Relaxed structures: PdAgF4

The outermost plane of F on both faces of a (100) film of PdAgF4 was replaced by Cl or Br. The film has 18 atoms in its cell. They relaxed, at the in-plane lattice that an earlier step gave it.

A (100) film of PdAgF4, about 11 Å thick ({110} on the underlying tetragonal axes), relaxed in PBEsol:
18
Lattice="7.1016 0 0 0 3.4197 0 0 0 22.5868" pbc="T T F"
F 0 0.035 6.481
Pd 0 1.679 7.633
F 1.966 1.677 7.618
F 5.135 1.677 7.618
Ag 3.551 3.39 7.721
F 0 3.309 8.885
F 3.551 3.328 10.084
F 1.596 1.555 11.293
Pd 3.551 1.555 11.293
F 5.506 1.555 11.293
Ag 0 3.265 11.293
F 3.551 3.201 12.503
F 0 3.22 13.702
Ag 3.551 3.139 14.866
Pd 0 1.431 14.954
F 1.966 1.432 14.969
F 5.135 1.432 14.969
F 0 3.074 16.106

A (100) film of PdAgF4, about 11 Å thick ({110} on the underlying tetragonal axes), relaxed in r2SCAN:
18
Lattice="7.1016 0 0 0 3.4197 0 0 0 22.5868" pbc="T T F"
F 0 0.023 6.464
Pd 0 1.675 7.625
F 1.955 1.674 7.615
F 5.147 1.674 7.615
Ag 3.551 3.386 7.699
F 0 3.317 8.876
F 3.551 3.32 10.077
F 1.606 1.555 11.293
Pd 3.551 1.555 11.293
F 5.496 1.555 11.293
Ag 0 3.265 11.293
F 3.551 3.209 12.509
F 0 3.212 13.71
Ag 3.551 3.143 14.888
Pd 0 1.435 14.962
F 1.955 1.436 14.971
F 5.147 1.436 14.971
F 0 3.086 16.123

A (100) film of PdAgF4, about 11 Å thick ({110} on the underlying tetragonal axes), with Cl for the outermost F, relaxed in PBEsol:
18
Lattice="7.1016 0 0 0 3.4197 0 0 0 22.6214" pbc="T T F"
Cl 0 0.102 6.061
Pd 0 1.716 7.66
F 1.987 1.7 7.683
F 5.114 1.7 7.683
Ag 3.551 3.417 7.757
F 0 3.266 9.014
F 3.551 3.337 10.103
F 1.596 1.555 11.311
Pd 3.551 1.555 11.311
F 5.506 1.555 11.311
Ag 0 3.265 11.311
F 3.551 3.192 12.518
F 0 3.263 13.607
F 1.987 1.409 14.938
F 5.114 1.409 14.938
Ag 3.551 3.112 14.864
Pd 0 1.393 14.961
Cl 0 3.007 16.56

A (100) film of PdAgF4, about 11 Å thick ({110} on the underlying tetragonal axes), with Cl for the outermost F, relaxed in r2SCAN:
18
Lattice="7.1016 0 0 0 3.4197 0 0 0 22.6214" pbc="T T F"
Cl 0 0.113 6.001
Pd 0 1.714 7.648
Ag 3.551 0 7.728
F 1.972 1.705 7.676
F 5.129 1.705 7.676
F 0 3.266 8.997
F 3.551 3.332 10.096
F 1.606 1.555 11.311
Pd 3.551 1.555 11.311
F 5.496 1.555 11.311
Ag 0 3.265 11.311
F 3.551 3.197 12.525
F 0 3.264 13.625
F 1.972 1.404 14.946
F 5.129 1.404 14.946
Ag 3.551 3.109 14.893
Pd 0 1.395 14.973
Cl 0 2.996 16.62

A (100) film of PdAgF4, about 11 Å thick ({110} on the underlying tetragonal axes), with Br for the outermost F, relaxed in PBEsol:
18
Lattice="7.1016 0 0 0 3.4197 0 0 0 22.6214" pbc="T T F"
Br 0 0.042 5.863
Pd 0 1.69 7.649
F 1.99 1.682 7.67
F 5.112 1.682 7.67
Ag 3.551 3.398 7.763
F 0 3.302 8.988
F 3.551 3.322 10.104
F 1.596 1.555 11.311
Pd 3.551 1.555 11.311
F 5.506 1.555 11.311
Ag 0 3.265 11.311
F 3.551 3.207 12.517
F 0 3.228 13.633
Ag 3.551 3.131 14.859
Pd 0 1.419 14.973
F 1.99 1.427 14.952
F 5.112 1.427 14.952
Br 0 3.067 16.759

A (100) film of PdAgF4, about 11 Å thick ({110} on the underlying tetragonal axes), with Br for the outermost F, relaxed in r2SCAN:
18
Lattice="7.1016 0 0 0 3.4197 0 0 0 22.6214" pbc="T T F"
Br 0 0.046 5.802
Pd 0 1.683 7.632
F 1.972 1.679 7.657
F 5.13 1.679 7.657
Ag 3.551 3.392 7.74
F 0 3.289 8.972
F 3.551 3.316 10.097
F 1.607 1.555 11.311
Pd 3.551 1.555 11.311
F 5.495 1.555 11.311
Ag 0 3.265 11.311
F 3.551 3.213 12.525
F 0 3.24 13.649
Ag 3.551 3.137 14.882
Pd 0 1.427 14.99
F 1.972 1.431 14.964
F 5.13 1.431 14.964
Br 0 3.063 16.819
